Relaxed structures from a DFT study of one Rh atom on free-standing monolayer h-BN with a four-atom hole (one N and its three neighbours)

They can include metastable forms and reference structures, such as a clean host or a free molecule. Learned potentials proposed many of the starting structures, and made any amorphous part.

A slab (B33N35Rh, net moment 1 μB), relaxed in r2SCAN+rVV10:
69
Lattice="14.9964 0 0 -7.4982 12.9873 0 0 0 14" pbc="T T F"
B 3.78 0.715 6.73
N -4.897 12.888 6.661
N -2.477 12.97 6.739
N 4.948 12.982 6.749
N 9.999 0.004 6.819
B 6.263 0.715 6.776
B 8.75 0.726 6.808
N 3.734 2.142 6.809
N 6.239 2.159 6.806
N 8.732 2.169 6.835
B 4.985 2.877 6.839
B 7.484 2.891 6.847
N -3.685 10.769 6.797
N -1.219 10.804 6.823
B -4.933 11.452 6.755
B -2.463 11.518 6.776
B 0.022 11.534 6.823
N 0.012 12.98 6.791
Rh 0.795 0.162 6.923
B 11.247 0.748 6.851
N 11.215 2.178 6.928
B 2.452 2.818 6.894
B 9.972 2.899 6.906
N 4.985 4.317 6.907
N 7.483 4.333 6.904
B 3.727 5.021 6.948
B 6.235 5.053 6.935
B 8.729 5.064 6.945
N -2.482 8.631 6.928
N 0.013 8.639 6.938
N -5.011 8.683 6.941
B -3.73 9.345 6.891
B -1.234 9.358 6.895
B 1.261 9.368 6.926
B 8.727 9.463 6.95
N 1.268 10.814 6.871
N -6.238 10.907 6.855
B 2.514 11.547 6.874
N 1.184 2.104 6.951
N 2.474 4.278 6.952
N 9.976 4.339 6.961
B 1.236 5.018 7.012
B 11.224 5.057 7.017
N -1.252 6.474 7.019
N 1.247 6.467 7.005
N 3.738 6.469 6.991
N 6.242 6.496 6.996
N 8.735 6.507 6.971
N 11.234 6.5 6.999
B -2.499 7.197 6.987
B 0.002 7.194 6.99
B 2.497 7.199 6.992
B 4.989 7.205 7.021
B 7.491 7.237 6.996
B 9.981 7.237 6.974
N 2.506 8.648 6.972
N 7.502 8.682 7.028
B 3.759 9.381 7.005
N 3.762 10.834 6.958
B 5.043 11.582 7.033
B -0.027 2.845 7.062
B 12.455 2.875 7.067
N -0.024 4.304 7.058
N 12.473 4.329 7.073
B -1.265 5.035 7.063
N 4.993 8.649 7.073
B 6.255 9.384 7.136
N 13.697 2.215 7.276
N 6.152 10.781 7.339

A slab (B33N35Rh, net moment 1 μB), relaxed in r2SCAN+rVV10:
69
Lattice="14.9964 0 0 -7.4982 12.9873 0 0 0 14" pbc="T T F"
N 2.575 0.014 6.722
N -1.231 2.264 6.656
N 5.018 0.016 6.931
B 3.768 0.758 6.934
B 12.505 2.873 6.862
N -2.497 4.334 6.925
N -3.752 10.851 6.939
B -5.014 11.583 6.934
B -2.498 11.56 6.939
N 7.518 0.004 7.01
B 6.273 0.733 6.989
B 8.783 0.719 7.034
N 11.274 2.144 6.974
N 6.275 2.173 7.044
N 8.773 2.163 7.034
B 0.017 2.824 6.963
B 10.028 2.875 7.007
N 0.011 4.307 7.04
N 10.01 4.328 7.004
B -1.246 5.037 6.993
B 11.251 5.059 6.976
N -3.758 6.51 7.005
N -1.254 6.487 7.026
B -2.505 7.221 7.005
B 9.99 7.244 7.048
N -5.024 8.7 7.043
N -2.514 8.669 6.994
B -3.764 9.403 6.985
B -1.261 9.384 7.013
N -1.258 10.829 6.987
N -6.262 10.905 7.041
B -0.008 11.548 7.022
B 11.338 0.692 7.056
N 3.784 2.181 7.073
B 2.529 2.868 7.148
B 5.03 2.897 7.097
B 7.527 2.89 7.06
N 7.516 4.335 7.098
B 1.252 5.031 7.126
B 8.764 5.056 7.065
N 1.24 6.477 7.132
N 8.752 6.507 7.09
B -0.009 7.206 7.076
N -0.016 8.652 7.067
B 1.23 9.372 7.114
B 8.72 9.449 7.101
N 1.225 10.815 7.084
B 2.467 11.54 7.121
Rh 7.247 12.212 7.073
N 2.535 12.98 7.068
N 1.277 2.207 7.248
N 2.509 4.321 7.182
N 5.018 4.335 7.168
B 3.759 5.041 7.194
B 6.267 5.055 7.155
N 3.744 6.482 7.213
N 6.256 6.5 7.195
B 2.487 7.195 7.183
B 4.993 7.201 7.228
B 7.504 7.226 7.159
N 2.475 8.636 7.186
N 7.494 8.677 7.189
B 3.716 9.356 7.234
N 3.678 10.789 7.216
N 5.074 12.93 7.151
N 4.98 8.641 7.268
B 6.235 9.35 7.272
N 6.119 10.779 7.344
B 4.894 11.528 7.254

A slab (B33N35Rh, net moment 1 μB), relaxed in r2SCAN+rVV10:
69
Lattice="14.9964 0 0 -7.4982 12.9873 0 0 0 14" pbc="T T F"
N 12.427 0.017 6.733
N 1.237 2.267 6.663
N 9.985 0.019 6.941
B 11.235 0.761 6.945
B 2.498 2.877 6.867
N 2.504 4.337 6.931
N 3.758 10.854 6.949
B 2.504 11.564 6.949
B 5.019 11.586 6.943
N 7.485 0.007 7.017
B 6.22 0.723 7.04
B 8.73 0.737 6.998
N 3.729 2.148 6.978
N 6.23 2.167 7.04
B -0.011 2.828 6.97
B 4.975 2.879 7.012
N -0.005 4.311 7.046
N 4.993 4.332 7.01
B 1.252 5.04 7
B 3.752 5.062 6.982
N 1.261 6.491 7.033
N 3.764 6.514 7.011
B 2.511 7.224 7.012
N 2.52 8.673 7.002
N 5.03 8.703 7.049
B 1.268 9.387 7.02
B 3.77 9.406 6.992
N 1.264 10.833 6.995
N 6.267 10.908 7.048
B 0.015 11.552 7.029
B 3.665 0.696 7.059
N 8.727 2.177 7.051
N 11.219 2.184 7.082
B 7.476 2.894 7.066
B 9.973 2.901 7.105
N 7.487 4.339 7.104
B -1.246 5.035 7.132
B 6.239 5.06 7.07
N -1.234 6.48 7.137
N 6.251 6.51 7.095
B 0.015 7.21 7.082
B 5.013 7.247 7.054
N 0.022 8.655 7.073
B -1.224 9.376 7.119
B 6.283 9.452 7.106
N -1.218 10.819 7.088
B -2.461 11.544 7.124
Rh 7.753 12.215 7.076
N -2.528 12.984 7.072
B 12.473 2.872 7.156
N 9.985 4.339 7.174
N 12.494 4.324 7.189
B 11.244 5.045 7.2
B 8.736 5.059 7.16
N -3.738 6.485 7.217
N 8.747 6.503 7.198
B -2.48 7.199 7.187
B 7.498 7.23 7.163
B 10.009 7.204 7.231
N -2.469 8.64 7.189
N 7.509 8.681 7.191
B -3.71 9.36 7.235
N -3.672 10.793 7.216
N -5.068 12.934 7.151
N -1.27 2.21 7.255
N -4.974 8.645 7.268
B 8.768 9.354 7.271
N -6.113 10.783 7.337
B -4.888 11.532 7.251
